Relaxed structures from a DFT study of the gas-phase silylation RuCp2 + SiH4 → Ru(SiH3)Cp + CpH

They can include metastable forms and fragments. Learned potentials proposed many of the starting structures.

A free molecule (5 C, 8 H, 1 Ru and 1 Si atoms, singlet), relaxed in ωB97X-D3(BJ):
15
pbc="F F F"
Ru -0.107 -0.858 0.389
C -0.179 1.214 0.273
H 0.602 1.883 0.632
C -1.33 0.771 1.021
H -1.529 1.014 2.066
C -2.164 -0.02 0.177
H -3.111 -0.484 0.452
C -1.487 -0.148 -1.072
H -1.829 -0.737 -1.924
C -0.278 0.637 -1.042
H 0.413 0.787 -1.87
Si 2.287 -0.992 0.253
H 2.81 -2.126 -0.587
H 2.987 -1.173 1.572
H 2.917 0.234 -0.339

A free molecule (5 C, 8 H, 1 Ru and 1 Si atoms, triplet), relaxed in ωB97X-D3(BJ):
15
pbc="F F F"
Ru -0.351 -0.965 -0.248
C 0.79 0.557 0.731
H 1.822 0.775 0.46
C 0.346 -0.218 1.848
H 0.981 -0.776 2.537
C -1.071 -0.145 1.893
H -1.708 -0.661 2.614
C -1.529 0.716 0.86
H -2.566 0.991 0.668
C -0.389 1.144 0.111
H -0.38 1.873 -0.7
Si 0.796 -0.84 -2.299
H 1.821 -1.925 -2.47
H -0.11 -0.965 -3.491
H 1.546 0.439 -2.515

The products' complex (10 C, 14 H, 1 Ru and 1 Si atoms, singlet), relaxed in ωB97X-D3(BJ):
26
pbc="F F F"
Ru 0.049 0.069 -0.29
C 0.545 0.488 -2.41
H 1.441 0.109 -2.901
C -0.721 -0.174 -2.357
H -0.963 -1.138 -2.803
C -1.607 0.642 -1.603
H -2.657 0.437 -1.406
C -0.883 1.829 -1.2
H -1.296 2.67 -0.646
C 0.439 1.73 -1.71
H 1.232 2.465 -1.579
C 1.325 0.054 1.497
H 1.661 0.942 2.035
C 2 -0.453 0.345
H 2.85 -0.006 -0.172
C 1.285 -1.633 -0.061
H 1.496 -2.243 -0.94
C 0.208 -1.792 0.863
H -0.497 -2.624 0.811
C 0.65 -1.139 2.169
H 1.355 -1.765 2.752
Si -1.595 0.5 1.382
H -1.122 1.244 2.59
H -0.176 -0.87 2.841
H -2.714 1.357 0.872
H -2.307 -0.701 1.922

An intermediate (10 C, 14 H, 1 Ru and 1 Si atoms, singlet), relaxed in ωB97X-D3(BJ):
26
pbc="F F F"
Ru 0.366 0.08 -0.223
C -1.484 1.097 -1.269
H -2.278 0.557 -1.783
C -1.495 1.49 0.075
H -2.3 1.315 0.787
C -0.227 2.103 0.376
H 0.054 2.558 1.325
C 0.532 2.148 -0.836
H 1.519 2.591 -0.957
C -0.211 1.456 -1.84
H 0.09 1.316 -2.876
C -1.689 -1.578 0.882
H -2.568 -1.36 1.491
C -1.668 -1.931 -0.43
H -2.528 -2.05 -1.092
C -0.256 -2.007 -0.86
H 0.078 -2.398 -1.822
C 0.545 -1.977 0.316
H 1.576 -2.307 0.42
C -0.289 -1.417 1.332
H 0.009 -1.289 2.374
Si 2.265 0.383 1.107
H 1.76 -0.215 -0.9
H 3.153 -0.809 1.246
H 1.903 0.746 2.516
H 3.144 1.499 0.644
